Relaxed structures from a DFT study of these cases:
- a 2-atom Co cluster on bare NiAl(110)
- a single Co adatom on bare NiAl(110)
- a 3-atom Co cluster on bare NiAl(110)
- a 4-atom Co cluster on bare NiAl(110)
- a 5-atom Co cluster on bare NiAl(110)
- a 6-atom Co cluster on bare NiAl(110)

They can include metastable forms and reference structures, such as a clean host or a free molecule. Learned potentials proposed many of the starting structures, and made any amorphous part.

A slab (Al32CoNi32, net moment 2.4 μB), relaxed in r2SCAN+rVV10 with the first 32 atoms held:
65
Lattice="11.4299 0 0 -5.7149 8.0822 0 0 0 24.6" pbc="T T F"
Al 1.429 0 2
Al 4.286 0 2
Al 7.144 0 2
Al 10.001 0 2
Ni 0 2.021 2
Ni 2.858 2.021 2
Ni 5.715 2.021 2
Ni 8.572 2.021 2
Al -1.429 4.041 2
Al 1.429 4.041 2
Al 4.286 4.041 2
Al 7.144 4.041 2
Ni -2.858 6.062 2
Ni 0 6.062 2
Ni 2.858 6.062 2
Ni 5.715 6.062 2
Ni 0 0 4.021
Ni 2.858 0 4.021
Ni 5.715 0 4.021
Ni 8.572 0 4.021
Al -1.429 2.021 4.021
Al 1.429 2.021 4.021
Al 4.286 2.021 4.021
Al 7.144 2.021 4.021
Ni -2.858 4.041 4.021
Ni 0 4.041 4.021
Ni 2.858 4.041 4.021
Ni 5.715 4.041 4.021
Al -4.286 6.062 4.021
Al -1.429 6.062 4.021
Al 1.429 6.062 4.021
Al 4.286 6.062 4.021
Al 1.399 0 6.017
Al 7.174 0 6.017
Al 10.001 0 6.031
Ni -0.01 2.031 6.008
Ni 2.851 2.005 6.032
Ni 5.721 2.005 6.031
Ni 8.583 2.031 6.008
Al 1.429 4.041 6.035
Al 4.286 4.028 6.035
Al 7.144 4.041 6.036
Al -1.428 4.055 6.034
Ni -2.864 6.078 6.032
Ni 0.007 6.077 6.032
Ni 2.868 6.052 6.009
Ni 5.705 6.052 6.008
Al 4.286 0 6.085
Ni 8.603 0.001 7.946
Ni 11.399 0 7.946
Ni -2.858 4.048 7.941
Ni 0.002 4.047 7.941
Ni 2.856 4.035 7.941
Ni 5.716 4.035 7.941
Ni 5.865 0.002 7.97
Ni -3.007 8.081 7.97
Al -1.428 2.032 8.141
Al 1.403 2.037 8.146
Al 4.286 2.026 8.12
Al 7.17 2.038 8.146
Al 1.455 6.045 8.146
Al 7.117 6.045 8.146
Al -1.428 6.057 8.12
Al 4.286 6.051 8.141
Co 4.286 0 9.653

A slab (Al32CoNi32, net moment 2.1 μB), relaxed in RPBE with the first 32 atoms held:
65
Lattice="11.4299 0 0 -5.7149 8.0822 0 0 0 24.6" pbc="T T F"
Al 1.429 0 2
Al 4.286 0 2
Al 7.144 0 2
Al 10.001 0 2
Ni 0 2.021 2
Ni 2.858 2.021 2
Ni 5.715 2.021 2
Ni 8.572 2.021 2
Al -1.429 4.041 2
Al 1.429 4.041 2
Al 4.286 4.041 2
Al 7.144 4.041 2
Ni -2.858 6.062 2
Ni 0 6.062 2
Ni 2.858 6.062 2
Ni 5.715 6.062 2
Ni 0 0 4.021
Ni 2.858 0 4.021
Ni 5.715 0 4.021
Ni 8.572 0 4.021
Al -1.429 2.021 4.021
Al 1.429 2.021 4.021
Al 4.286 2.021 4.021
Al 7.144 2.021 4.021
Ni -2.858 4.041 4.021
Ni 0 4.041 4.021
Ni 2.858 4.041 4.021
Ni 5.715 4.041 4.021
Al -4.286 6.062 4.021
Al -1.429 6.062 4.021
Al 1.429 6.062 4.021
Al 4.286 6.062 4.021
Al 1.4 0 6.096
Al 7.173 0 6.097
Al 10.001 0 6.11
Ni -0.012 2.032 6.069
Ni 2.852 2.005 6.099
Ni 5.72 2.004 6.099
Ni 8.584 2.032 6.069
Al 1.429 4.041 6.114
Al 4.286 4.025 6.112
Al 7.144 4.041 6.114
Al -1.429 4.058 6.112
Ni -2.863 6.078 6.099
Ni 0.005 6.078 6.099
Ni 2.869 6.051 6.07
Ni 5.703 6.051 6.069
Al 4.286 0 6.166
Ni 2.699 0 8.131
Ni 5.874 0.001 8.131
Ni 8.608 0 8.098
Ni 11.395 0 8.098
Ni 2.859 4.028 8.092
Ni 5.713 4.028 8.092
Ni -2.856 4.055 8.092
Ni -0.001 4.055 8.092
Al -1.429 2.036 8.292
Al 1.394 2.041 8.294
Al 4.286 2.013 8.278
Al 7.178 2.041 8.294
Al 1.463 6.042 8.294
Al 4.286 6.047 8.292
Al 7.109 6.042 8.294
Al -1.429 6.07 8.278
Co 4.286 0 9.836

A slab (Al32Co2Ni32, net moment 4.3 μB), relaxed in r2SCAN+rVV10 with the first 32 atoms held:
66
Lattice="11.4299 0 0 -5.7149 8.0822 0 0 0 24.6" pbc="T T F"
Al 1.429 0 2
Al 4.286 0 2
Al 7.144 0 2
Al 10.001 0 2
Ni 0 2.021 2
Ni 2.858 2.021 2
Ni 5.715 2.021 2
Ni 8.572 2.021 2
Al -1.429 4.041 2
Al 1.429 4.041 2
Al 4.286 4.041 2
Al 7.144 4.041 2
Ni -2.858 6.062 2
Ni 0 6.062 2
Ni 2.858 6.062 2
Ni 5.715 6.062 2
Ni 0 0 4.021
Ni 2.858 0 4.021
Ni 5.715 0 4.021
Ni 8.572 0 4.021
Al -1.429 2.021 4.021
Al 1.429 2.021 4.021
Al 4.286 2.021 4.021
Al 7.144 2.021 4.021
Ni -2.858 4.041 4.021
Ni 0 4.041 4.021
Ni 2.858 4.041 4.021
Ni 5.715 4.041 4.021
Al -4.286 6.062 4.021
Al -1.429 6.062 4.021
Al 1.429 6.062 4.021
Al 4.286 6.062 4.021
Al 1.45 0 6.022
Al 4.265 0.001 6.023
Al 7.103 0 6.031
Al 10.042 0 6.031
Ni 0.018 2.022 6.029
Ni 2.859 2.033 6.019
Ni 5.698 2.021 6.031
Al -1.433 4.029 6.036
Al 7.145 4.029 6.036
Al 1.433 4.054 6.036
Al 4.285 4.054 6.036
Ni -2.859 6.05 6.019
Ni -0.018 6.061 6.029
Ni 5.732 6.062 6.031
Ni 8.571 1.995 6.052
Ni 2.859 6.088 6.052
Ni 8.573 0.001 7.892
Ni 0 4.042 7.941
Ni 5.715 4.042 7.944
Ni 8.57 4.03 7.947
Ni 2.859 4.053 7.947
Ni 0.113 0.003 7.978
Ni 2.857 0 7.952
Ni -0.113 8.08 7.978
Al -1.405 2.037 8.143
Al 7.118 2.035 8.146
Al 1.406 6.046 8.143
Al 4.312 6.047 8.146
Al 1.446 2.04 8.152
Al 4.274 2.039 8.155
Al -4.273 6.044 8.155
Al -1.446 6.043 8.152
Co 9.931 0.004 9.744
Co 1.499 8.077 9.744

A slab (Al32Co2Ni32, net moment 4.4 μB), relaxed in r2SCAN+rVV10 with the first 32 atoms held:
66
Lattice="11.4299 0 0 -5.7149 8.0822 0 0 0 24.6" pbc="T T F"
Al 1.429 0 2
Al 4.286 0 2
Al 7.144 0 2
Al 10.001 0 2
Ni 0 2.021 2
Ni 2.858 2.021 2
Ni 5.715 2.021 2
Ni 8.572 2.021 2
Al -1.429 4.041 2
Al 1.429 4.041 2
Al 4.286 4.041 2
Al 7.144 4.041 2
Ni -2.858 6.062 2
Ni 0 6.062 2
Ni 2.858 6.062 2
Ni 5.715 6.062 2
Ni 0 0 4.021
Ni 2.858 0 4.021
Ni 5.715 0 4.021
Ni 8.572 0 4.021
Al -1.429 2.021 4.021
Al 1.429 2.021 4.021
Al 4.286 2.021 4.021
Al 7.144 2.021 4.021
Ni -2.858 4.041 4.021
Ni 0 4.041 4.021
Ni 2.858 4.041 4.021
Ni 5.715 4.041 4.021
Al -4.286 6.062 4.021
Al -1.429 6.062 4.021
Al 1.429 6.062 4.021
Al 4.286 6.062 4.021
Al 1.432 0.014 6.036
Al 4.285 0.013 6.036
Ni -0.019 2.021 6.029
Ni 5.734 2.021 6.031
Ni 8.571 2.008 6.018
Al -1.451 4.042 6.02
Al 1.388 4.042 6.034
Al 4.327 4.041 6.035
Al 7.166 4.041 6.02
Ni -2.857 6.075 6.018
Ni -0.019 6.062 6.031
Ni 5.734 6.062 6.03
Al 1.43 8.07 6.036
Al 4.283 8.069 6.036
Ni 2.859 2.048 6.053
Ni 2.856 6.035 6.053
Ni 0 0.001 7.942
Ni 2.859 0.012 7.947
Ni 5.716 0 7.943
Ni 2.858 4.041 7.896
Ni 2.857 8.072 7.947
Ni -2.857 4.042 7.952
Ni -0.125 4.037 7.979
Ni 5.841 4.045 7.979
Al 1.405 2.006 8.142
Al 4.314 2.006 8.143
Al 1.403 6.077 8.143
Al 4.31 6.077 8.142
Al 7.158 2.002 8.158
Al 9.983 2 8.155
Al -4.267 6.083 8.156
Al -1.442 6.081 8.158
Co 1.49 4.043 9.738
Co 4.226 4.04 9.738

A slab (Al32Co2Ni32, net moment 3.8 μB), relaxed in RPBE with the first 32 atoms held:
66
Lattice="11.4299 0 0 -5.7149 8.0822 0 0 0 24.6" pbc="T T F"
Al 1.429 0 2
Al 4.286 0 2
Al 7.144 0 2
Al 10.001 0 2
Ni 0 2.021 2
Ni 2.858 2.021 2
Ni 5.715 2.021 2
Ni 8.572 2.021 2
Al -1.429 4.041 2
Al 1.429 4.041 2
Al 4.286 4.041 2
Al 7.144 4.041 2
Ni -2.858 6.062 2
Ni 0 6.062 2
Ni 2.858 6.062 2
Ni 5.715 6.062 2
Ni 0 0 4.021
Ni 2.858 0 4.021
Ni 5.715 0 4.021
Ni 8.572 0 4.021
Al -1.429 2.021 4.021
Al 1.429 2.021 4.021
Al 4.286 2.021 4.021
Al 7.144 2.021 4.021
Ni -2.858 4.041 4.021
Ni 0 4.041 4.021
Ni 2.858 4.041 4.021
Ni 5.715 4.041 4.021
Al -4.286 6.062 4.021
Al -1.429 6.062 4.021
Al 1.429 6.062 4.021
Al 4.286 6.062 4.021
Al 1.433 0.011 6.113
Al 4.282 0.011 6.114
Ni -0.009 2.016 6.097
Ni 2.857 2.042 6.127
Ni 5.723 2.016 6.098
Ni 8.572 2.014 6.082
Al -1.439 4.041 6.123
Al 1.383 4.041 6.069
Al 4.332 4.041 6.07
Al 7.154 4.042 6.123
Ni 2.857 6.041 6.127
Ni -2.857 6.069 6.082
Ni -0.009 6.067 6.098
Ni 5.723 6.067 6.098
Al 1.433 8.072 6.114
Al 4.282 8.072 6.113
Ni 2.857 4.041 7.941
Ni 0 0 8.093
Ni 2.858 0.003 8.097
Ni 5.715 0 8.093
Ni -2.857 4.041 8.111
Ni -0.023 4.042 8.138
Ni 5.738 4.041 8.138
Ni 2.857 8.08 8.097
Al 1.418 2.001 8.337
Al 4.297 2.001 8.337
Al 7.149 2.017 8.291
Al 9.996 2.017 8.291
Al -4.28 6.066 8.291
Al -1.434 6.066 8.291
Al 1.418 6.082 8.337
Al 4.297 6.082 8.337
Co 1.728 4.04 9.974
Co 3.987 4.042 9.973

A slab (Al32Co3Ni32, net moment 6.4 μB), relaxed in r2SCAN+rVV10 with the first 32 atoms held:
67
Lattice="11.4299 0 0 -5.7149 8.0822 0 0 0 24.6" pbc="T T F"
Al 1.429 0 2
Al 4.286 0 2
Al 7.144 0 2
Al 10.001 0 2
Ni 0 2.021 2
Ni 2.858 2.021 2
Ni 5.715 2.021 2
Ni 8.572 2.021 2
Al -1.429 4.041 2
Al 1.429 4.041 2
Al 4.286 4.041 2
Al 7.144 4.041 2
Ni -2.858 6.062 2
Ni 0 6.062 2
Ni 2.858 6.062 2
Ni 5.715 6.062 2
Ni 0 0 4.021
Ni 2.858 0 4.021
Ni 5.715 0 4.021
Ni 8.572 0 4.021
Al -1.429 2.021 4.021
Al 1.429 2.021 4.021
Al 4.286 2.021 4.021
Al 7.144 2.021 4.021
Ni -2.858 4.041 4.021
Ni 0 4.041 4.021
Ni 2.858 4.041 4.021
Ni 5.715 4.041 4.021
Al -4.286 6.062 4.021
Al -1.429 6.062 4.021
Al 1.429 6.062 4.021
Al 4.286 6.062 4.021
Ni 0.001 2.021 6.019
Ni 2.827 2.022 6.02
Ni 8.603 2.022 6.023
Al 4.286 4.033 6.044
Al 7.141 4.032 6.046
Al -1.417 4.051 6.033
Al 1.42 4.052 6.031
Ni 5.713 6.039 6.035
Ni -2.871 6.057 6.028
Ni 0.002 6.075 6.039
Ni 2.871 6.058 6.031
Al -4.301 8.074 6.037
Al -1.465 8.077 6.03
Al 1.467 8.077 6.029
Al 4.3 8.074 6.037
Ni 5.715 1.993 6.052
Ni -2.812 4.056 7.944
Ni 2.813 4.054 7.94
Ni 0.003 8.005 7.893
Ni 5.713 4.035 8.001
Ni 0.001 4.051 7.956
Ni -2.929 8.063 8.004
Ni 2.928 8.068 8.004
Ni 5.717 8.07 7.96
Al 4.209 2.047 8.061
Al 7.219 2.048 8.062
Al -1.402 2.022 8.156
Al 1.407 2.025 8.16
Al 4.29 6.042 8.163
Al 7.132 6.04 8.158
Al -1.445 6.055 8.162
Al 1.454 6.054 8.17
Co 4.453 0.306 9.804
Co 6.979 0.307 9.807
Co 5.714 2.456 9.906

A slab (Al32Co3Ni32, net moment 6.4 μB), relaxed in r2SCAN+rVV10 with the first 32 atoms held:
67
Lattice="11.4299 0 0 -5.7149 8.0822 0 0 0 24.6" pbc="T T F"
Al 1.429 0 2
Al 4.286 0 2
Al 7.144 0 2
Al 10.001 0 2
Ni 0 2.021 2
Ni 2.858 2.021 2
Ni 5.715 2.021 2
Ni 8.572 2.021 2
Al -1.429 4.041 2
Al 1.429 4.041 2
Al 4.286 4.041 2
Al 7.144 4.041 2
Ni -2.858 6.062 2
Ni 0 6.062 2
Ni 2.858 6.062 2
Ni 5.715 6.062 2
Ni 0 0 4.021
Ni 2.858 0 4.021
Ni 5.715 0 4.021
Ni 8.572 0 4.021
Al -1.429 2.021 4.021
Al 1.429 2.021 4.021
Al 4.286 2.021 4.021
Al 7.144 2.021 4.021
Ni -2.858 4.041 4.021
Ni 0 4.041 4.021
Ni 2.858 4.041 4.021
Ni 5.715 4.041 4.021
Al -4.286 6.062 4.021
Al -1.429 6.062 4.021
Al 1.429 6.062 4.021
Al 4.286 6.062 4.021
Al 9.982 0 6.043
Ni -0.015 2.022 6.043
Ni 2.895 2.021 6.025
Ni 5.729 2.021 6.007
Ni 8.53 2.021 5.989
Al -1.45 4.043 6.04
Al 4.322 4.049 6.002
Al 7.139 4.061 6.022
Ni 0.006 6.034 6.042
Ni 2.851 6.043 6.03
Ni -2.864 6.082 6.036
Ni 5.723 6.09 6.04
Al -1.393 8.073 5.998
Al 1.421 8.063 6.022
Al 1.422 0.009 6.085
Al 1.419 4.034 6.086
Ni 3.027 4.053 7.945
Ni 5.741 4.071 7.944
Ni 8.497 4.066 7.946
Ni -2.685 8.075 7.938
Ni 0.026 8.057 7.943
Ni 2.782 8.052 7.948
Al 1.517 2.022 8.016
Al 9.846 2.019 8.049
Ni 11.286 0.047 8.056
Al 7.11 2.022 8.146
Ni -0.15 3.99 8.054
Al 4.343 2.021 8.168
Al -1.432 6.042 8.157
Al 1.414 6.009 8.166
Al -4.287 6.114 8.174
Al 4.287 6.082 8.151
Co 1.543 0.191 9.693
Co 1.516 3.856 9.691
Co 0.009 2.013 9.884

A slab (Al32Co3Ni32, net moment 6.5 μB), relaxed in r2SCAN+rVV10 with the first 32 atoms held:
67
Lattice="11.4299 0 0 -5.7149 8.0822 0 0 0 24.6" pbc="T T F"
Al 1.429 0 2
Al 4.286 0 2
Al 7.144 0 2
Al 10.001 0 2
Ni 0 2.021 2
Ni 2.858 2.021 2
Ni 5.715 2.021 2
Ni 8.572 2.021 2
Al -1.429 4.041 2
Al 1.429 4.041 2
Al 4.286 4.041 2
Al 7.144 4.041 2
Ni -2.858 6.062 2
Ni 0 6.062 2
Ni 2.858 6.062 2
Ni 5.715 6.062 2
Ni 0 0 4.021
Ni 2.858 0 4.021
Ni 5.715 0 4.021
Ni 8.572 0 4.021
Al -1.429 2.021 4.021
Al 1.429 2.021 4.021
Al 4.286 2.021 4.021
Al 7.144 2.021 4.021
Ni -2.858 4.041 4.021
Ni 0 4.041 4.021
Ni 2.858 4.041 4.021
Ni 5.715 4.041 4.021
Al -4.286 6.062 4.021
Al -1.429 6.062 4.021
Al 1.429 6.062 4.021
Al 4.286 6.062 4.021
Al 1.418 0.012 6.029
Al 10.012 0.011 6.029
Ni 0 2.037 6.032
Ni 2.871 2.018 6.022
Ni 5.715 1.997 6.026
Ni 8.559 2.017 6.022
Al -1.467 4.037 6.026
Al 1.467 4.037 6.029
Al 4.302 4.033 6.034
Al 7.129 4.033 6.035
Ni 0 6.032 6.041
Ni -2.891 6.062 6.013
Ni 2.891 6.062 6.014
Ni 5.715 6.063 6.011
Al -1.428 8.073 6.042
Al 1.428 8.073 6.042
Ni 0.001 0.009 7.948
Ni 2.809 0.015 7.935
Ni 8.62 0.013 7.936
Ni -0.005 3.968 7.887
Ni 2.936 4.023 7.995
Ni 5.716 4.03 7.953
Ni 8.5 4.023 7.996
Al -1.507 6.091 8.048
Al 1.506 6.088 8.049
Ni 0 8.078 7.994
Al 4.296 2.001 8.149
Al 7.136 2.001 8.149
Al 7.119 6.063 8.15
Al 1.449 2.015 8.153
Al 9.981 2.012 8.153
Al 4.311 6.063 8.15
Co -1.265 4.348 9.789
Co 1.27 4.337 9.785
Co -0.001 6.492 9.895

A slab (Al32Co3Ni32, net moment 6.7 μB), relaxed in r2SCAN+rVV10 with the first 32 atoms held:
67
Lattice="11.4299 0 0 -5.7149 8.0822 0 0 0 24.6" pbc="T T F"
Al 1.429 0 2
Al 4.286 0 2
Al 7.144 0 2
Al 10.001 0 2
Ni 0 2.021 2
Ni 2.858 2.021 2
Ni 5.715 2.021 2
Ni 8.572 2.021 2
Al -1.429 4.041 2
Al 1.429 4.041 2
Al 4.286 4.041 2
Al 7.144 4.041 2
Ni -2.858 6.062 2
Ni 0 6.062 2
Ni 2.858 6.062 2
Ni 5.715 6.062 2
Ni 0 0 4.021
Ni 2.858 0 4.021
Ni 5.715 0 4.021
Ni 8.572 0 4.021
Al -1.429 2.021 4.021
Al 1.429 2.021 4.021
Al 4.286 2.021 4.021
Al 7.144 2.021 4.021
Ni -2.858 4.041 4.021
Ni 0 4.041 4.021
Ni 2.858 4.041 4.021
Ni 5.715 4.041 4.021
Al -4.286 6.062 4.021
Al -1.429 6.062 4.021
Al 1.429 6.062 4.021
Al 4.286 6.062 4.021
Al 9.982 0 6.041
Ni -0.015 2.022 6.041
Ni 2.896 2.021 6.024
Ni 5.729 2.021 6.006
Ni 8.529 2.021 5.988
Al -1.45 4.043 6.039
Al 4.323 4.049 6.001
Al 7.138 4.062 6.021
Ni 0.007 6.033 6.04
Ni 2.852 6.042 6.029
Ni -2.864 6.082 6.032
Ni 5.723 6.091 6.038
Al -1.392 8.074 5.998
Al 1.422 8.062 6.021
Al 1.421 0.009 6.085
Al 1.42 4.033 6.086
Ni 3.029 4.052 7.944
Ni 5.742 4.07 7.943
Ni 8.497 4.067 7.945
Ni -2.684 8.074 7.939
Ni 0.027 8.056 7.942
Ni 2.782 8.053 7.946
Al 1.515 2.021 8.014
Al 9.846 2.02 8.045
Ni 11.282 0.048 8.055
Al 7.11 2.021 8.145
Ni -0.151 3.99 8.053
Al 4.287 6.082 8.148
Al 4.344 2.021 8.164
Al -1.431 6.042 8.152
Al 1.417 6.01 8.164
Al -4.29 6.114 8.168
Co 1.536 0.188 9.692
Co 1.52 3.857 9.692
Co 0.005 2.015 9.883

A slab (Al32Co3Ni32, net moment 6.5 μB), relaxed in r2SCAN+rVV10 with the first 32 atoms held:
67
Lattice="11.4299 0 0 -5.7149 8.0822 0 0 0 24.6" pbc="T T F"
Al 1.429 0 2
Al 4.286 0 2
Al 7.144 0 2
Al 10.001 0 2
Ni 0 2.021 2
Ni 2.858 2.021 2
Ni 5.715 2.021 2
Ni 8.572 2.021 2
Al -1.429 4.041 2
Al 1.429 4.041 2
Al 4.286 4.041 2
Al 7.144 4.041 2
Ni -2.858 6.062 2
Ni 0 6.062 2
Ni 2.858 6.062 2
Ni 5.715 6.062 2
Ni 0 0 4.021
Ni 2.858 0 4.021
Ni 5.715 0 4.021
Ni 8.572 0 4.021
Al -1.429 2.021 4.021
Al 1.429 2.021 4.021
Al 4.286 2.021 4.021
Al 7.144 2.021 4.021
Ni -2.858 4.041 4.021
Ni 0 4.041 4.021
Ni 2.858 4.041 4.021
Ni 5.715 4.041 4.021
Al -4.286 6.062 4.021
Al -1.429 6.062 4.021
Al 1.429 6.062 4.021
Al 4.286 6.062 4.021
Al 4.297 0.013 6.029
Al 7.133 0.012 6.03
Ni -0.001 1.998 6.027
Ni 2.844 2.018 6.022
Ni 5.715 2.038 6.034
Ni 8.587 2.017 6.022
Al -1.414 4.034 6.035
Al 1.412 4.033 6.033
Al 4.248 4.037 6.029
Al 7.183 4.038 6.025
Ni 5.715 6.033 6.041
Ni -2.823 6.064 6.014
Ni 0 6.063 6.012
Ni 2.823 6.062 6.015
Al -4.287 8.074 6.043
Al 4.286 8.072 6.042
Ni 2.907 0.016 7.936
Ni 8.526 0.013 7.937
Ni 5.723 3.97 7.886
Ni 5.715 0.01 7.95
Ni -2.786 4.023 7.997
Ni -0.001 4.03 7.954
Ni 2.777 4.024 7.994
Al -4.207 6.093 8.049
Ni 5.713 8.078 7.995
Al 1.419 2.001 8.149
Al 10.009 2.001 8.15
Al 4.208 6.086 8.051
Al 4.267 2.016 8.155
Al 7.164 2.011 8.154
Al -1.404 6.063 8.15
Al 1.402 6.064 8.15
Co 4.442 4.317 9.785
Co 6.976 4.346 9.792
Co 5.714 6.487 9.896

A slab (Al32Co3Ni32, net moment 6.5 μB), relaxed in r2SCAN+rVV10 with the first 32 atoms held:
67
Lattice="11.4299 0 0 -5.7149 8.0822 0 0 0 24.6" pbc="T T F"
Al 1.429 0 2
Al 4.286 0 2
Al 7.144 0 2
Al 10.001 0 2
Ni 0 2.021 2
Ni 2.858 2.021 2
Ni 5.715 2.021 2
Ni 8.572 2.021 2
Al -1.429 4.041 2
Al 1.429 4.041 2
Al 4.286 4.041 2
Al 7.144 4.041 2
Ni -2.858 6.062 2
Ni 0 6.062 2
Ni 2.858 6.062 2
Ni 5.715 6.062 2
Ni 0 0 4.021
Ni 2.858 0 4.021
Ni 5.715 0 4.021
Ni 8.572 0 4.021
Al -1.429 2.021 4.021
Al 1.429 2.021 4.021
Al 4.286 2.021 4.021
Al 7.144 2.021 4.021
Ni -2.858 4.041 4.021
Ni 0 4.041 4.021
Ni 2.858 4.041 4.021
Ni 5.715 4.041 4.021
Al -4.286 6.062 4.021
Al -1.429 6.062 4.021
Al 1.429 6.062 4.021
Al 4.286 6.062 4.021
Al 4.309 0.001 6.032
Al 7.154 0.012 6.023
Al 9.973 0.013 6.015
Ni -0.002 2.015 6.035
Ni 2.853 1.997 6.032
Ni 5.723 2.034 6.015
Ni 8.568 2.055 6.025
Al 1.438 4.023 6.036
Al 4.272 4.033 6.031
Al 7.144 4.054 6.045
Ni -2.845 6.074 6.008
Ni 0.031 6.056 6.004
Ni 2.852 6.06 6.005
Ni 5.676 6.071 5.997
Al 1.426 0.003 6.072
Al -1.423 4.05 6.054
Ni 5.779 0.024 7.935
Ni 8.551 0.023 7.944
Ni 0.051 4.021 7.95
Ni 5.665 4.031 7.936
Ni 11.298 0.042 7.964
Ni 2.855 4.021 7.95
Ni -2.853 4.08 8.016
Al 7.041 6.057 7.996
Ni -2.75 8.029 7.997
Al 4.29 2.008 8.137
Al -1.452 2.057 8.144
Al 7.149 2.054 8.143
Al -1.312 6.061 8.084
Al 1.461 6.062 8.135
Al 4.251 6.065 8.149
Al 1.441 1.979 8.182
Co -4.323 7.804 9.751
Co -2.956 5.737 9.875
Co -4.044 6.677 11.719

A slab (Al32Co3Ni32, net moment 5.8 μB), relaxed in RPBE with the first 32 atoms held:
67
Lattice="11.4299 0 0 -5.7149 8.0822 0 0 0 24.6" pbc="T T F"
Al 1.429 0 2
Al 4.286 0 2
Al 7.144 0 2
Al 10.001 0 2
Ni 0 2.021 2
Ni 2.858 2.021 2
Ni 5.715 2.021 2
Ni 8.572 2.021 2
Al -1.429 4.041 2
Al 1.429 4.041 2
Al 4.286 4.041 2
Al 7.144 4.041 2
Ni -2.858 6.062 2
Ni 0 6.062 2
Ni 2.858 6.062 2
Ni 5.715 6.062 2
Ni 0 0 4.021
Ni 2.858 0 4.021
Ni 5.715 0 4.021
Ni 8.572 0 4.021
Al -1.429 2.021 4.021
Al 1.429 2.021 4.021
Al 4.286 2.021 4.021
Al 7.144 2.021 4.021
Ni -2.858 4.041 4.021
Ni 0 4.041 4.021
Ni 2.858 4.041 4.021
Ni 5.715 4.041 4.021
Al -4.286 6.062 4.021
Al -1.429 6.062 4.021
Al 1.429 6.062 4.021
Al 4.286 6.062 4.021
Ni -0.016 2.021 6.104
Ni 2.894 2.021 6.09
Ni 5.732 2.021 6.068
Ni 8.533 2.021 6.053
Al -1.45 4.043 6.123
Al 4.322 4.05 6.076
Al 7.139 4.064 6.098
Ni 0.01 6.031 6.109
Ni 2.847 6.035 6.101
Ni -2.868 6.089 6.102
Ni 5.725 6.093 6.108
Al -1.393 8.074 6.075
Al 1.424 8.06 6.098
Al 4.265 8.081 6.123
Al 1.419 0.014 6.161
Al 1.419 4.028 6.162
Al 1.528 2.021 8.15
Ni 3.034 4.047 8.094
Ni 5.749 4.078 8.087
Ni 8.485 4.082 8.096
Ni 0.034 8.046 8.087
Ni 2.77 8.042 8.096
Ni -2.681 8.077 8.092
Ni 11.274 0.057 8.219
Al 9.831 2.021 8.206
Ni -0.156 3.984 8.219
Al 4.363 2.021 8.313
Al 7.107 2.021 8.296
Al -1.43 6.04 8.3
Al 1.414 5.99 8.34
Al -4.301 6.134 8.34
Al 4.285 6.084 8.299
Co 1.536 0.213 9.908
Co 1.536 3.828 9.908
Co 0.055 2.019 10.002

A slab (Al32Co3Ni32, net moment 5.9 μB), relaxed in RPBE with the first 32 atoms held:
67
Lattice="11.4299 0 0 -5.7149 8.0822 0 0 0 24.6" pbc="T T F"
Al 1.429 0 2
Al 4.286 0 2
Al 7.144 0 2
Al 10.001 0 2
Ni 0 2.021 2
Ni 2.858 2.021 2
Ni 5.715 2.021 2
Ni 8.572 2.021 2
Al -1.429 4.041 2
Al 1.429 4.041 2
Al 4.286 4.041 2
Al 7.144 4.041 2
Ni -2.858 6.062 2
Ni 0 6.062 2
Ni 2.858 6.062 2
Ni 5.715 6.062 2
Ni 0 0 4.021
Ni 2.858 0 4.021
Ni 5.715 0 4.021
Ni 8.572 0 4.021
Al -1.429 2.021 4.021
Al 1.429 2.021 4.021
Al 4.286 2.021 4.021
Al 7.144 2.021 4.021
Ni -2.858 4.041 4.021
Ni 0 4.041 4.021
Ni 2.858 4.041 4.021
Ni 5.715 4.041 4.021
Al -4.286 6.062 4.021
Al -1.429 6.062 4.021
Al 1.429 6.062 4.021
Al 4.286 6.062 4.021
Al 1.447 0.012 6.131
Al 7.148 0.002 6.111
Al 9.968 0.011 6.072
Ni 0.001 2.018 6.096
Ni 2.859 2.007 6.102
Ni 5.714 2.026 6.089
Ni 8.564 2.04 6.088
Al 1.439 4.028 6.124
Al 4.272 4.034 6.105
Al 7.149 4.037 6.118
Ni -2.834 6.061 6.051
Ni 0.022 6.056 6.073
Ni 2.864 6.052 6.099
Ni 5.671 6.072 6.072
Al -1.429 4.037 6.157
Al -1.43 8.08 6.159
Ni 11.313 0.071 8.041
Al 7.115 6.072 8.02
Ni 0.065 4.013 8.116
Ni 2.875 4.018 8.119
Ni 5.665 3.962 8.087
Ni 0.065 8.077 8.108
Ni 2.865 8.079 8.095
Ni 8.552 4.059 8.229
Al -1.323 6.041 8.209
Al 1.442 1.983 8.331
Al 4.288 1.977 8.295
Al 7.154 2.012 8.297
Al -1.452 2.06 8.294
Al 1.477 6.049 8.302
Ni -2.807 8.039 8.291
Al 4.319 6.057 8.434
Co -2.975 5.963 10.027
Co -4.679 7.523 9.983
Co 6.238 5.165 10.057
